Relaxed point defects in NaCu3Mn4O12 (Im-3)

Each is one defect in a periodic cell, named by the atoms that it adds and removes. Nearby atoms may have rearranged, and its site needn't be the most stable one. Unless it was free, the lattice is the bulk crystal's, which may come from another functional.

One O vacancy (Cu12Mn16Na4O47, net moment 38 μB), relaxed in r2SCAN:
79
Lattice="7.137 7.137 0 0 -7.137 7.137 7.137 0 -7.137" pbc="T T T"
O 10.771 2.325 -5.746
O 10.725 4.891 -5.748
Mn 9.124 1.821 -5.389
Mn 12.496 5.382 -5.332
O 7.137 -1.107 -4.985
O 8.523 3.509 -4.899
O 12.956 3.585 -4.843
Cu 3.594 -0.027 -3.555
Cu 10.68 -0.027 -3.555
O 5.014 1.288 -3.619
O 9.26 1.288 -3.619
O 11.965 1.392 -3.57
Cu 7.137 3.532 -3.572
O 9.401 5.742 -3.571
O 12.03 5.735 -3.561
Cu 7.137 -3.567 -3.54
Cu 7.137 0.016 -3.492
Na 10.742 3.603 -3.532
O 12.922 3.547 -2.261
O 8.539 3.552 -2.277
O 7.137 1.341 -2.19
O 7.137 -1.338 -2.141
Mn 5.363 -1.792 -1.764
Mn 8.911 -1.792 -1.764
Mn 12.491 1.749 -1.778
Mn 5.353 1.789 -1.763
Mn 8.921 1.789 -1.763
Mn 8.922 5.334 -1.793
O 10.707 2.258 -1.392
O 10.711 4.878 -1.403
O 2.199 -0.02 -1.319
O 4.968 -0.005 -1.302
O 9.306 -0.005 -1.302
O 12.075 -0.02 -1.319
O 5.847 -5.024 0.034
O 8.427 -5.024 0.034
Cu 7.137 -3.599 0.023
O 5.82 -2.22 0.01
O 8.454 -2.22 0.01
Cu 3.584 -0.032 -0.015
Na 7.137 -0.03 0.005
Cu 10.69 -0.032 -0.015
O 5.846 2.198 0.013
O 8.428 2.198 0.013
Cu 7.137 3.574 0.017
Cu 10.673 3.598 -0.024
O 5.838 4.935 0.01
O 8.436 4.935 0.01
O 2.196 0.021 1.277
O 4.965 0.002 1.307
O 9.309 0.002 1.307
O 12.078 0.021 1.277
O 3.503 -4.812 1.391
O 3.549 -2.246 1.389
Mn 5.15 -5.316 1.747
Mn 1.778 -1.755 1.805
Mn 5.349 -1.802 1.793
Mn 8.925 -1.802 1.793
Mn 5.396 1.747 1.817
Mn 8.878 1.747 1.817
O 5.751 -3.628 2.238
O 7.137 -1.359 2.206
O 7.137 1.262 2.219
O 1.318 -3.552 2.294
O 2.309 -5.744 3.567
Na 3.532 -3.534 3.605
O 2.244 -1.402 3.576
O 4.873 -1.395 3.566
Cu 7.137 -0.05 3.588
O 1.351 -3.59 4.876
O 5.734 -3.585 4.86
O 7.137 -1.343 4.958
O 7.137 1.273 4.95
Mn 5.352 -1.803 5.344
Mn 1.783 -5.388 5.359
O 3.567 -4.879 5.745
O 3.563 -2.259 5.734
Cu 3.601 -3.539 7.113
Na 7.137 -0.05 7.061
